Relaxed structures from a DFT study of one He atom in hydrogenated amorphous silicon carbonitride (SiCN:H) with 21% H (modelled as Si46N32C26H28)

They can include metastable forms, forms that only their symmetry keeps from distorting, and reference structures, such as a clean host or a free molecule. Many lattices were held, and may come from another functional. Learned potentials proposed many of the starting structures, and made any amorphous part.

A cell of the film with one added He (26 C, 28 H, 1 He, 32 N and 46 Si atoms), relaxed in r2SCAN+rVV10:
133
Lattice="11.2786 -0.0256 -0.1867 -0.0251 11.1966 0.0234 -0.1869 0.023 10.8884" pbc="T T T"
N 6.582 1.049 0.197
Si 1.909 2.648 0.218
Si 4.714 0.86 0.315
Si 3.648 5.724 0.271
H 0.292 6.135 0.3
Si 7.062 5.443 0.477
H 2.406 7.99 0.526
C 0.849 1.121 0.612
Si 0.491 4.702 0.606
C 3.447 7.672 0.705
H 1.539 0.304 0.896
Si 9.105 2.977 0.909
N 7.68 3.913 1.001
C 2.328 4.392 1.023
Si 6.949 8.331 1.029
N 7.677 9.936 1
H 5.186 4.139 1.051
C 5.259 5.246 1.119
N 10.452 4.028 1.387
N 7.775 6.831 1.413
H 10.543 10.36 1.374
Si 10.736 0.624 1.6
H 4.543 0.971 1.771
H 7.146 3.643 1.825
Si 7.508 0.218 1.852
C 8.966 1.382 1.943
N 5.758 8.527 2.247
H 2.576 1.276 2.367
Si 4.057 8.214 2.408
Si 2.65 3.912 2.791
Si 10.504 4.509 3.047
Si 5.192 5.471 2.991
C 2.73 2.062 3.098
Si 8.13 6.412 3.092
H 9.452 8.992 3.278
N 9.868 6.098 3.377
N 3.38 9.574 3.383
C -0.04 1.037 3.495
N 6.95 5.126 3.475
N 4.174 6.881 3.468
H 3.656 1.865 3.632
Si 9.575 1.783 3.693
C 1.008 4.163 3.738
N 4.089 4.342 3.689
C 6.739 10.805 3.662
Si 6.559 8.859 3.762
N 9.33 3.503 3.881
Si 1.175 2.268 4.061
C 10.043 9.001 4.205
Si 4.746 10.429 4.293
H 7.081 2.733 4.467
C 7.617 7.524 4.471
Si 10.759 10.74 4.517
Si 7.781 4.02 4.582
Si 10.598 7.206 4.555
Si 2.538 9.621 5.02
H 5.527 2.956 5.125
Si 4.312 7.413 5.114
C 5.383 8.915 5.117
C 9.408 0.714 5.204
N 0.906 6.847 5.164
Si 7.691 0.034 5.349
Si 1.191 5.143 5.281
H 5.904 1.219 5.358
H 10.548 3.759 5.427
Si 4.204 4.636 5.417
C 3.628 11.158 5.535
Si 8.806 8.419 5.572
N 5.173 6.021 5.697
C 0.955 10.408 5.677
N 1.332 2.115 5.765
H 4.102 2.433 5.899
C 4.945 3.133 6.036
Si 6.827 6.396 5.957
Si 2.041 0.624 6.104
N 6.592 1.096 6.1
C 11.108 4.415 6.111
N 2.712 5.011 6.118
C 2.959 8.149 6.123
N 9.782 7.061 6.169
C 7.862 4.881 6.318
C 7.908 9.758 6.509
Si 6.233 9.027 6.698
Si 9.683 5.374 6.798
Si 1.43 7.435 6.796
H 3.561 8.572 6.94
Si 9.779 1.019 7.028
Si 0.708 3.027 7.082
Si 5.904 2.176 7.275
N 6.684 7.474 7.325
Si 3.987 10.997 7.333
H 8.449 1.275 7.551
Si 0.618 10.24 7.554
N 5.089 9.764 7.697
N 10.761 2.191 7.78
N 0.651 8.577 7.831
N 10.257 10.717 7.803
C 2.177 0.166 7.935
Si 2.627 4.977 7.893
N 1.389 6.154 7.97
H 11.113 8.18 8.13
C 4.644 1.277 8.18
C 2.148 3.256 8.19
Si 8.667 10.034 8.196
Si 7.734 4.394 8.252
N 9.46 4.585 8.412
N 6.99 2.799 8.487
Si 2.971 1.703 8.748
H 5.368 9.814 8.664
H 4.346 6.372 8.938
H 1.144 6.521 8.886
H 5.141 0.781 9.011
Si 7.201 7.486 8.977
N 8.701 8.459 8.96
Si 10.215 3.174 9.104
H 1.608 3.55 9.1
H 3.447 8.611 9.133
H 5.985 5.682 9.229
N 7.623 11.088 9.227
H 4.542 4.641 9.324
C 3.812 5.464 9.261
C 7.055 5.68 9.476
Si 7.541 1.597 9.692
H 9.141 8.51 9.882
N 9.045 2.396 10.161
N 0.338 3.571 10.231
C 6.124 8.415 10.18
Si 4.274 8.753 10.349
He 9.444 6.465 10.409
H 0.363 0.893 10.464
N 3.189 1.848 10.493
Si 6.529 10.37 10.458
N 4.695 10.453 10.667

A cell of the film with one added He (26 C, 28 H, 1 He, 32 N and 46 Si atoms), relaxed in r2SCAN+rVV10:
133
Lattice="11.2786 -0.0256 -0.1867 -0.0251 11.1966 0.0234 -0.1869 0.023 10.8884" pbc="T T T"
N 6.612 1.067 0.216
Si 1.928 2.678 0.245
H 0.167 6.143 0.247
Si 4.745 0.883 0.341
Si 3.678 5.753 0.293
Si 7.1 5.461 0.503
C 0.875 1.144 0.64
Si 0.482 4.734 0.609
H 2.446 8.015 0.555
C 3.485 7.696 0.73
H 1.569 0.331 0.923
Si 9.129 2.99 0.937
N 7.704 3.925 1.027
C 2.333 4.445 1.041
N 7.709 9.956 1.029
H 5.215 4.163 1.073
C 5.289 5.27 1.142
Si 6.99 8.347 1.052
N 10.475 4.037 1.416
N 7.827 6.848 1.429
H 10.567 10.383 1.418
Si 10.765 0.646 1.631
H 4.578 0.994 1.797
H 7.162 3.651 1.844
Si 7.542 0.232 1.887
C 8.994 1.401 1.974
N 5.801 8.536 2.274
H 2.601 1.305 2.382
Si 4.096 8.235 2.433
Si 2.669 3.948 2.809
Si 5.223 5.494 3.014
C 2.759 2.094 3.109
Si 10.533 4.525 3.074
Si 8.167 6.431 3.116
H 9.483 9.013 3.309
N 9.901 6.116 3.402
N 3.421 9.597 3.407
C -0.008 1.061 3.524
N 6.982 5.149 3.498
N 4.206 6.903 3.494
H 3.69 1.9 3.635
Si 9.606 1.803 3.723
N 4.114 4.367 3.708
C 6.774 10.819 3.692
C 1.035 4.184 3.765
Si 6.595 8.873 3.791
N 9.359 3.522 3.912
Si 1.209 2.292 4.085
C 10.078 9.02 4.234
Si 4.785 10.447 4.322
H 7.105 2.757 4.494
C 7.654 7.541 4.499
Si 10.793 10.76 4.543
Si 7.809 4.04 4.608
Si 10.631 7.224 4.58
Si 2.575 9.643 5.044
H 5.53 2.949 5.138
Si 4.347 7.432 5.139
C 5.42 8.933 5.146
C 9.441 0.73 5.232
N 0.94 6.865 5.185
Si 1.222 5.162 5.306
Si 7.726 0.048 5.381
H 5.939 1.233 5.384
Si 4.235 4.656 5.437
H 10.579 3.78 5.454
Si 8.841 8.436 5.602
C 3.665 11.179 5.561
N 5.207 6.039 5.723
C 0.993 10.431 5.699
N 1.372 2.139 5.79
H 4.11 2.461 5.944
Si 6.86 6.414 5.985
Si 2.078 0.646 6.128
N 6.626 1.114 6.127
C 4.968 3.146 6.056
C 11.14 4.434 6.138
N 2.744 5.031 6.142
C 2.993 8.17 6.146
N 9.817 7.077 6.195
C 7.894 4.9 6.345
C 7.945 9.772 6.543
Si 6.268 9.043 6.728
Si 9.715 5.393 6.826
Si 1.464 7.453 6.815
H 3.592 8.593 6.965
Si 9.81 1.033 7.056
Si 0.74 3.047 7.107
Si 5.935 2.196 7.298
N 6.719 7.489 7.355
Si 4.021 11.017 7.36
H 8.481 1.289 7.579
Si 0.654 10.26 7.575
N 5.123 9.784 7.725
N 10.79 2.21 7.802
N 0.682 8.596 7.841
N 10.294 10.733 7.832
Si 2.66 4.999 7.917
C 2.21 0.187 7.96
N 1.422 6.175 7.992
C 4.676 1.299 8.208
C 2.179 3.278 8.218
Si 8.709 10.043 8.232
Si 7.765 4.413 8.279
H -0.127 8.223 8.336
N 9.491 4.608 8.443
N 7.023 2.816 8.51
H 5.404 9.836 8.691
Si 3.002 1.725 8.778
H 1.171 6.542 8.905
H 5.175 0.804 9.039
H 4.382 6.394 8.957
Si 7.242 7.5 9.007
N 8.747 8.463 8.993
Si 10.241 3.189 9.127
H 1.639 3.575 9.126
H 3.482 8.632 9.158
H 4.576 4.665 9.349
C 3.847 5.488 9.283
H 6.021 5.707 9.264
N 7.661 11.101 9.256
C 7.093 5.697 9.506
Si 7.572 1.612 9.716
H 9.2 8.488 9.912
N 9.073 2.412 10.187
C 6.161 8.435 10.205
N 0.36 3.586 10.253
Si 4.31 8.774 10.374
H 0.389 0.915 10.492
N 3.216 1.877 10.524
Si 6.562 10.392 10.487
He 0.317 9.262 10.615
N 4.726 10.474 10.695

A cell of the film with one added He (26 C, 28 H, 1 He, 32 N and 46 Si atoms), relaxed in r2SCAN+rVV10:
133
Lattice="11.2786 -0.0256 -0.1867 -0.0251 11.1966 0.0234 -0.1869 0.023 10.8884" pbc="T T T"
N 6.561 1.024 0.205
Si 1.887 2.64 0.222
H 0.132 6.107 0.222
Si 4.689 0.822 0.306
Si 3.639 5.717 0.271
Si 7.063 5.431 0.476
H 2.404 7.983 0.522
C 0.835 1.107 0.616
Si 0.445 4.698 0.585
C 3.444 7.662 0.702
H 1.527 0.291 0.898
Si 9.092 2.959 0.912
N 7.675 3.903 1.004
C 2.294 4.41 1.017
Si 6.95 8.312 1.03
N 7.67 9.919 1
H 5.184 4.132 1.051
C 5.253 5.238 1.122
N 10.444 3.998 1.396
N 7.786 6.814 1.411
H 10.531 10.346 1.381
Si 10.724 0.61 1.604
H 4.479 0.859 1.757
Si 7.498 0.198 1.853
C 8.952 1.367 1.948
H 7.192 3.7 1.878
N 5.758 8.505 2.248
H 2.561 1.277 2.356
Si 4.054 8.204 2.406
He 5.808 2.406 2.719
Si 2.627 3.92 2.788
Si 5.181 5.463 2.994
C 2.718 2.065 3.084
Si 10.497 4.494 3.051
Si 8.127 6.394 3.096
H 9.444 8.977 3.279
N 9.863 6.083 3.383
N 3.376 9.562 3.383
C -0.049 1.026 3.498
N 6.946 5.103 3.48
N 4.168 6.875 3.47
H 3.644 1.866 3.618
Si 9.565 1.77 3.698
C 0.996 4.156 3.745
N 4.064 4.345 3.69
C 6.732 10.786 3.663
Si 6.553 8.842 3.765
N 9.325 3.49 3.889
Si 1.167 2.26 4.059
C 10.035 8.988 4.207
Si 4.74 10.415 4.294
C 7.61 7.506 4.475
Si 10.75 10.727 4.518
H 7.109 2.72 4.558
Si 7.786 4.014 4.607
Si 10.593 7.194 4.559
Si 2.531 9.61 5.02
H 5.51 2.934 5.114
Si 4.306 7.403 5.116
C 5.379 8.903 5.122
C 9.397 0.698 5.207
N 0.901 6.837 5.168
Si 1.183 5.133 5.287
Si 7.682 0.016 5.354
H 5.883 1.188 5.367
H 10.537 3.756 5.433
Si 4.193 4.627 5.416
C 3.619 11.148 5.532
Si 8.799 8.406 5.576
N 5.167 6.009 5.699
C 0.947 10.396 5.678
N 1.325 2.106 5.764
H 4.085 2.424 5.901
C 4.935 3.118 6.027
Si 6.819 6.386 5.966
Si 2.032 0.614 6.103
N 6.576 1.073 6.105
C 11.1 4.408 6.118
N 2.704 5 6.124
C 2.953 8.14 6.126
N 9.78 7.052 6.174
C 7.861 4.88 6.333
C 7.903 9.741 6.517
Si 6.226 9.015 6.705
Si 9.679 5.37 6.811
Si 1.426 7.425 6.8
H 3.555 8.564 6.942
Si 9.766 1.001 7.03
Si 0.696 3.015 7.082
Si 5.894 2.165 7.272
N 6.675 7.461 7.334
Si 3.977 10.989 7.331
H 8.437 1.254 7.554
Si 0.612 10.229 7.556
N 5.08 9.757 7.699
N 10.745 2.177 7.777
N 0.648 8.567 7.836
N 10.251 10.702 7.808
C 2.168 0.158 7.935
Si 2.619 4.965 7.898
N 1.384 6.145 7.975
H 11.111 8.169 8.136
C 4.632 1.271 8.179
C 2.133 3.245 8.194
Si 8.667 10.012 8.206
Si 7.728 4.38 8.257
N 9.454 4.577 8.426
N 6.981 2.783 8.487
H 5.356 9.828 8.664
Si 2.959 1.695 8.751
H 4.347 6.352 8.934
H 1.136 6.513 8.89
H 5.133 0.778 9.01
Si 7.205 7.467 8.982
N 8.708 8.431 8.967
Si 10.199 3.155 9.104
H 1.591 3.54 9.102
H 3.453 8.561 9.118
H 5.982 5.675 9.238
N 7.615 11.068 9.232
H 4.536 4.623 9.328
C 3.809 5.448 9.262
C 7.054 5.663 9.48
Si 7.525 1.578 9.696
H 9.163 8.457 9.884
N 9.028 2.379 10.164
N 0.319 3.547 10.232
C 6.126 8.392 10.182
Si 4.274 8.724 10.335
H 0.35 0.879 10.467
N 3.173 1.838 10.497
Si 6.52 10.348 10.457
N 4.684 10.427 10.634

A cell of the film with one added He (26 C, 28 H, 1 He, 32 N and 46 Si atoms), relaxed in r2SCAN+rVV10:
133
Lattice="10.6766 -0.1583 -0.1676 -0.1569 11.6929 0.0446 -0.16 0.0459 11.3852" pbc="T T T"
H 2.201 1.453 0.243
Si 6.569 5.178 0.191
H 1.851 7.649 0.207
Si 3.736 9.565 0.192
C 6.695 11.181 0.193
C 3.67 11.36 0.322
H 7.45 0.371 0.449
H 1.209 4.723 0.427
Si 4.708 2.999 0.511
N 5.629 6.675 0.461
He 9.478 2.958 0.608
H 1.413 11.106 0.794
H 10.518 7.003 1.25
C 9.472 7.332 1.266
H 6.995 3.115 1.379
C 6.171 3.842 1.375
Si 9.349 9.146 1.44
N 4.894 9.089 1.543
H 9.837 0.615 1.692
N 3.877 2.132 1.767
Si 6.153 10.329 1.815
Si 3.958 0.407 2.024
H 8.935 6.684 1.958
Si 4.987 7.392 1.956
H 2.607 8.046 1.976
Si 1.03 11.173 2.2
H 2.61 6.336 2.307
H 0.486 1.853 2.391
H 5.938 4.101 2.41
C 7.75 9.53 2.388
C 0.04 0.86 2.509
C 3.139 7.27 2.536
N 0.086 9.739 2.456
H 6.263 0.864 2.621
H 3.921 2.655 2.647
H 6.927 6.068 2.696
C 5.641 0.019 2.976
H 3.83 4.826 2.994
H 8.066 10.341 3.079
N 2.521 11.503 3.136
C 6.274 6.739 3.27
Si 7.384 8.264 3.711
H 1.387 4.353 3.81
Si 10.394 8.974 3.847
N 3.911 4.847 4.008
Si 10.26 0.41 4.089
H 8.569 1.955 4.094
H 0.954 8.394 4.228
N 9.057 7.878 4.252
N 8.683 0.987 4.398
Si 2.926 7.688 4.374
H 1.42 1.99 4.668
Si 5.218 5.85 4.664
N 9.986 10.406 4.671
H 6.227 1.998 4.789
Si 2.325 4.944 4.804
Si 2.958 11.189 4.814
N 6.459 9.134 4.898
Si 5.858 0.568 4.969
C 3.281 9.394 5.09
N 0.658 1.613 5.23
N 1.796 6.593 5.195
N 4.378 7.207 5.162
H 7.529 6.553 5.598
Si 4.915 8.729 5.59
N 4.255 0.504 5.706
Si 8.774 7.285 5.864
N 1.745 11.149 6.003
Si 8.631 0.859 6.124
H 9.451 3.01 6.138
H 2.09 2.993 6.195
Si 9.978 9.863 6.345
C 7.072 -0.079 6.436
C 2.481 3.993 6.358
C 5.551 5.24 6.414
Si 7.002 9.713 6.462
H 6.506 4.717 6.576
N 9.951 6.28 6.639
Si 0.864 7.087 6.583
N 0.641 8.819 6.597
Si 2.161 9.621 6.576
Si 1.041 0.709 6.663
N 8.8 2.486 6.725
C 8.548 8.846 6.933
C 10.058 -0.112 6.951
Si 4.28 3.986 7.047
H 7.694 6.013 7.303
C 5.547 8.845 7.341
Si 4.124 1.007 7.493
N 4.96 2.501 7.667
Si 5.572 6.871 7.713
Si 2.051 4.741 8.057
C 2.189 1.014 8.175
C 7.336 6.525 8.192
Si 6.954 0.33 8.296
C 1.449 6.483 8.252
C 2.783 9.541 8.323
Si 8.923 2.729 8.434
Si 10.235 6.001 8.404
N 3.642 4.575 8.478
Si 8.239 8.056 8.612
Si 4.598 9.812 8.613
Si 9.845 -0.075 8.747
N 9.127 4.456 8.768
C 5.018 11.616 8.775
N 7.365 1.973 8.873
N 10.132 1.607 9.101
Si 1.938 11.032 9.1
N 8.079 11.074 9.135
Si 2.609 7.769 9.2
Si 5.847 2.71 9.261
N 1.258 3.857 9.29
C 4.421 6.929 9.253
Si 1.146 2.143 9.402
Si 7.649 5.167 9.364
C 9.802 7.492 9.521
N 0.316 10.688 9.504
C 6.057 4.417 9.849
Si 4.384 5.161 9.821
C 7.293 8.405 10.236
N 4.699 9.338 10.299
Si 0.06 9.201 10.419
Si 5.544 7.852 10.459
Si 5.116 0.23 10.643
N 5.09 1.971 10.642
Si 7.759 10.172 10.589
C 1.912 8.532 10.911
N 1.635 2.208 11.039
Si 1.897 3.899 10.959
N 7.954 5.657 10.992
Si 8.617 7.213 10.974
N 3.565 4.347 11.179
N 9.392 9.81 11.237

A cell of the film with one added He (26 C, 28 H, 1 He, 32 N and 46 Si atoms), relaxed in r2SCAN+rVV10:
133
Lattice="10.6766 -0.1583 -0.1676 -0.1569 11.6929 0.0446 -0.16 0.0459 11.3852" pbc="T T T"
H 2.206 1.452 0.247
Si 6.576 5.179 0.196
H 1.855 7.65 0.212
Si 3.74 9.566 0.198
C 6.698 11.181 0.198
C 3.675 11.361 0.328
H 1.213 4.72 0.436
H 7.453 0.371 0.455
Si 4.715 2.999 0.517
N 5.635 6.675 0.466
H 1.416 11.11 0.798
H 10.522 7.003 1.257
C 9.476 7.333 1.271
H 7.008 3.115 1.373
C 6.182 3.84 1.378
Si 9.352 9.148 1.445
N 4.897 9.089 1.548
H 9.841 0.628 1.694
N 3.884 2.133 1.773
Si 6.157 10.329 1.821
Si 3.961 0.408 2.03
H 8.937 6.687 1.961
Si 4.992 7.392 1.961
H 2.612 8.046 1.98
Si 1.032 11.177 2.204
H 2.615 6.336 2.312
H 0.493 1.859 2.399
H 5.956 4.094 2.417
C 7.753 9.531 2.393
C 0.043 0.866 2.513
C 3.143 7.27 2.541
N 0.089 9.743 2.46
H 6.267 0.864 2.627
H 3.928 2.656 2.654
H 6.93 6.069 2.7
C 5.644 0.019 2.982
H 3.835 4.826 3
H 8.069 10.342 3.084
N 2.523 11.507 3.141
C 6.278 6.739 3.275
He 8.774 4.407 3.61
Si 7.388 8.265 3.716
H 1.39 4.354 3.818
Si 10.398 8.975 3.851
N 3.916 4.847 4.014
Si 10.262 0.412 4.093
H 8.564 1.951 4.097
H 0.959 8.395 4.23
N 9.061 7.878 4.256
N 8.685 0.985 4.402
Si 2.93 7.689 4.378
H 1.419 1.996 4.674
Si 5.221 5.851 4.669
N 9.991 10.407 4.676
H 6.231 1.998 4.795
Si 2.33 4.946 4.81
Si 2.961 11.191 4.819
N 6.463 9.134 4.903
Si 5.862 0.568 4.975
C 3.286 9.396 5.095
N 0.658 1.616 5.236
N 1.801 6.595 5.201
N 4.381 7.208 5.167
H 7.533 6.555 5.603
Si 4.919 8.73 5.595
N 4.259 0.506 5.711
Si 8.778 7.287 5.868
N 1.748 11.152 6.008
Si 8.634 0.858 6.129
H 9.457 3.008 6.142
H 2.095 2.993 6.202
Si 9.982 9.864 6.349
C 7.075 -0.078 6.443
C 2.486 3.995 6.365
C 5.555 5.242 6.42
Si 7.006 9.714 6.467
H 6.51 4.719 6.582
N 9.955 6.281 6.642
Si 0.868 7.088 6.587
N 0.645 8.82 6.601
Si 2.165 9.623 6.58
Si 1.043 0.71 6.668
N 8.803 2.486 6.729
C 8.553 8.847 6.938
C 10.061 -0.111 6.956
Si 4.284 3.987 7.054
H 7.698 6.015 7.308
C 5.55 8.846 7.346
Si 4.127 1.008 7.499
N 4.963 2.503 7.673
Si 5.576 6.872 7.719
Si 2.055 4.742 8.063
C 2.193 1.016 8.18
C 7.34 6.526 8.197
Si 6.958 0.331 8.302
C 1.453 6.484 8.257
C 2.786 9.542 8.327
Si 8.927 2.73 8.439
Si 10.239 6.002 8.408
N 3.646 4.576 8.484
Si 8.243 8.057 8.617
Si 4.601 9.813 8.618
Si 9.848 -0.074 8.752
N 9.131 4.457 8.772
C 5.021 11.617 8.781
N 7.369 1.974 8.878
N 10.135 1.608 9.109
Si 1.942 11.033 9.104
N 8.083 11.076 9.141
Si 2.613 7.77 9.206
Si 5.851 2.711 9.267
N 1.262 3.858 9.297
C 4.425 6.93 9.258
Si 1.15 2.144 9.408
Si 7.653 5.167 9.368
C 9.806 7.493 9.525
N 0.319 10.689 9.509
Si 4.388 5.162 9.828
C 6.062 4.418 9.855
C 7.297 8.406 10.241
N 4.702 9.339 10.305
Si 0.064 9.202 10.424
Si 5.548 7.853 10.464
Si 5.119 0.231 10.649
N 5.094 1.972 10.648
Si 7.763 10.172 10.595
C 1.916 8.533 10.917
N 1.64 2.208 11.044
Si 1.902 3.898 10.966
N 7.962 5.656 10.997
Si 8.622 7.213 10.979
N 3.57 4.347 11.186
N 9.396 9.811 11.242

A cell of the film with one added He (26 C, 28 H, 1 He, 32 N and 46 Si atoms), relaxed in r2SCAN+rVV10:
133
Lattice="10.6766 -0.1583 -0.1676 -0.1569 11.6929 0.0446 -0.16 0.0459 11.3852" pbc="T T T"
H 2.224 1.454 0.238
Si 6.591 5.183 0.188
H 1.873 7.653 0.206
Si 3.756 9.569 0.19
C 6.713 11.184 0.194
C 3.688 11.363 0.316
H 1.234 4.725 0.43
H 7.468 0.375 0.45
Si 4.738 3 0.493
N 5.649 6.678 0.46
H 1.427 11.119 0.796
H 10.541 7.009 1.25
C 9.493 7.336 1.267
H 7.028 3.119 1.363
C 6.199 3.842 1.365
Si 9.368 9.151 1.441
N 4.913 9.093 1.541
H 9.859 0.632 1.689
N 3.917 2.132 1.748
Si 6.173 10.333 1.815
Si 3.98 0.408 2.019
H 8.959 6.687 1.959
Si 5.006 7.397 1.955
H 2.628 8.062 1.979
Si 1.048 11.183 2.204
H 2.623 6.35 2.304
H 0.504 1.864 2.405
H 5.967 4.094 2.403
C 7.768 9.535 2.387
C 0.056 0.87 2.516
C 3.156 7.281 2.536
N 0.103 9.749 2.458
H 6.284 0.864 2.627
H 4.006 2.665 2.614
H 6.946 6.075 2.697
C 5.66 0.02 2.978
H 3.847 4.84 2.992
H 8.083 10.347 3.077
N 2.543 11.508 3.134
C 6.293 6.747 3.269
Si 7.402 8.271 3.711
H 1.404 4.369 3.813
Si 10.409 8.979 3.849
N 3.927 4.875 4.006
Si 10.261 0.411 4.091
H 8.567 1.949 4.094
H 0.969 8.403 4.233
He 3.163 2.361 4.263
N 9.074 7.882 4.253
N 8.679 0.979 4.395
Si 2.947 7.695 4.375
H 1.345 2.072 4.679
Si 5.237 5.862 4.663
N 9.996 10.409 4.674
H 6.227 1.995 4.796
Si 2.343 4.963 4.806
Si 2.977 11.188 4.814
N 6.477 9.142 4.899
Si 5.88 0.559 4.976
C 3.296 9.398 5.091
N 0.637 1.619 5.246
N 1.815 6.606 5.198
N 4.398 7.217 5.165
H 7.548 6.554 5.598
Si 4.932 8.739 5.592
N 4.284 0.476 5.721
Si 8.792 7.288 5.864
N 1.757 11.158 5.995
Si 8.647 0.86 6.126
H 9.477 3.004 6.136
H 2.099 3.005 6.208
Si 9.993 9.866 6.348
C 7.093 -0.078 6.442
C 2.496 4.005 6.359
C 5.569 5.246 6.412
Si 7.021 9.716 6.464
H 6.524 4.723 6.574
N 9.971 6.287 6.64
Si 0.883 7.097 6.586
N 0.657 8.827 6.601
Si 2.176 9.631 6.576
Si 1.053 0.713 6.664
N 8.816 2.49 6.721
C 8.565 8.848 6.934
C 10.074 -0.111 6.955
Si 4.298 3.991 7.045
H 7.713 6.019 7.302
C 5.566 8.849 7.342
Si 4.146 1.004 7.493
N 4.978 2.504 7.659
Si 5.591 6.876 7.712
Si 2.071 4.75 8.058
C 2.208 1.019 8.173
C 7.355 6.53 8.192
Si 6.976 0.332 8.298
C 1.469 6.491 8.254
C 2.802 9.549 8.322
Si 8.944 2.734 8.43
Si 10.255 6.006 8.404
N 3.662 4.579 8.476
Si 8.258 8.06 8.613
Si 4.617 9.817 8.612
Si 9.864 -0.071 8.751
N 9.148 4.461 8.765
C 5.04 11.619 8.776
N 7.387 1.977 8.869
N 10.152 1.613 9.102
Si 1.958 11.039 9.102
N 8.099 11.079 9.14
Si 2.629 7.775 9.2
Si 5.869 2.714 9.25
N 1.279 3.863 9.29
C 4.44 6.934 9.252
Si 1.166 2.149 9.401
Si 7.67 5.171 9.361
C 9.822 7.497 9.522
N 0.336 10.694 9.508
C 6.079 4.42 9.845
Si 4.406 5.165 9.818
C 7.313 8.408 10.237
N 4.718 9.342 10.298
Si 0.08 9.206 10.42
Si 5.564 7.856 10.458
Si 5.136 0.232 10.64
N 5.113 1.973 10.627
Si 7.778 10.175 10.592
C 1.932 8.537 10.912
N 1.657 2.212 11.037
Si 1.92 3.902 10.959
N 7.978 5.659 10.99
Si 8.637 7.217 10.975
N 3.589 4.35 11.175
N 9.411 9.814 11.238

A cell of the film with one added He (26 C, 28 H, 1 He, 32 N and 46 Si atoms), relaxed in r2SCAN+rVV10:
133
Lattice="10.6766 -0.1583 -0.1676 -0.1569 11.6929 0.0446 -0.16 0.0459 11.3852" pbc="T T T"
H 2.175 1.441 0.247
Si 6.545 5.167 0.195
H 1.826 7.638 0.211
Si 3.711 9.555 0.196
C 6.668 11.169 0.196
C 3.645 11.349 0.326
H 1.182 4.71 0.433
H 7.424 0.36 0.452
Si 4.684 2.988 0.515
N 5.604 6.663 0.465
H 1.386 11.099 0.796
H 10.494 6.993 1.255
C 9.447 7.321 1.27
H 6.977 3.103 1.37
C 6.151 3.828 1.376
Si 9.322 9.136 1.444
N 4.868 9.078 1.547
H 9.811 0.615 1.692
N 3.852 2.121 1.771
Si 6.127 10.318 1.818
Si 3.931 0.396 2.028
H 8.91 6.673 1.961
Si 4.962 7.381 1.96
H 2.582 8.035 1.978
Si 1.002 11.166 2.202
H 2.585 6.325 2.311
H 0.462 1.847 2.397
H 5.925 4.082 2.415
C 7.723 9.52 2.391
C 0.013 0.854 2.511
C 3.113 7.259 2.539
N 0.059 9.732 2.459
H 6.236 0.853 2.624
H 3.896 2.644 2.651
H 6.901 6.057 2.699
C 5.615 0.009 2.979
H 3.806 4.814 2.998
H 8.04 10.331 3.082
N 2.493 11.495 3.14
C 6.248 6.728 3.273
He 8.974 4.463 3.739
Si 7.358 8.254 3.714
H 1.362 4.341 3.814
Si 10.368 8.965 3.85
N 3.886 4.836 4.013
Si 10.234 0.401 4.091
H 8.538 1.943 4.098
H 0.929 8.386 4.231
N 9.032 7.869 4.256
N 8.657 0.976 4.402
Si 2.9 7.677 4.377
H 1.394 1.981 4.671
Si 5.192 5.839 4.668
N 9.96 10.397 4.674
H 6.202 1.988 4.792
Si 2.3 4.934 4.808
Si 2.932 11.179 4.817
N 6.434 9.123 4.902
Si 5.833 0.558 4.973
C 3.256 9.384 5.093
N 0.632 1.603 5.233
N 1.77 6.583 5.198
N 4.352 7.196 5.166
H 7.504 6.543 5.602
Si 4.889 8.719 5.594
N 4.229 0.495 5.709
Si 8.748 7.276 5.868
N 1.72 11.14 6.007
Si 8.605 0.848 6.128
H 9.425 3 6.142
H 2.065 2.983 6.199
Si 9.953 9.853 6.348
C 2.456 3.984 6.363
C 5.526 5.23 6.418
Si 6.976 9.703 6.465
C 6.89 11.604 6.485
H 6.48 4.707 6.58
N 9.925 6.271 6.643
Si 0.839 7.077 6.586
N 0.615 8.809 6.6
Si 2.136 9.611 6.579
Si 1.015 0.698 6.667
N 8.774 2.475 6.729
C 8.523 8.836 6.936
C 10.032 -0.122 6.955
Si 4.254 3.975 7.052
H 7.668 6.003 7.306
C 5.521 8.834 7.345
Si 4.098 0.997 7.497
N 4.934 2.491 7.671
Si 5.547 6.86 7.717
Si 2.025 4.731 8.061
C 2.163 1.004 8.179
C 7.311 6.515 8.196
Si 6.928 0.319 8.3
C 1.424 6.472 8.256
C 2.757 9.531 8.326
Si 8.897 2.719 8.438
Si 10.21 5.991 8.407
N 3.616 4.564 8.482
Si 8.214 8.045 8.616
Si 4.572 9.802 8.617
Si 9.818 -0.086 8.751
N 9.101 4.446 8.771
C 4.992 11.605 8.778
N 7.339 1.962 8.878
N 10.105 1.596 9.108
Si 1.912 11.021 9.103
N 8.053 11.063 9.139
Si 2.584 7.758 9.204
Si 5.821 2.699 9.265
N 1.232 3.846 9.295
C 4.395 6.919 9.257
Si 1.12 2.132 9.407
Si 7.624 5.155 9.367
C 9.777 7.481 9.525
N 0.29 10.678 9.508
Si 4.359 5.15 9.826
C 6.032 4.406 9.854
C 7.268 8.393 10.24
N 4.673 9.328 10.303
Si 0.034 9.19 10.423
Si 5.518 7.841 10.463
Si 5.089 0.219 10.647
N 5.064 1.96 10.646
Si 7.733 10.16 10.593
C 1.886 8.521 10.915
N 1.61 2.197 11.043
Si 1.871 3.887 10.964
N 7.932 5.643 10.996
Si 8.592 7.201 10.978
N 3.54 4.336 11.185
N 9.366 9.799 11.24
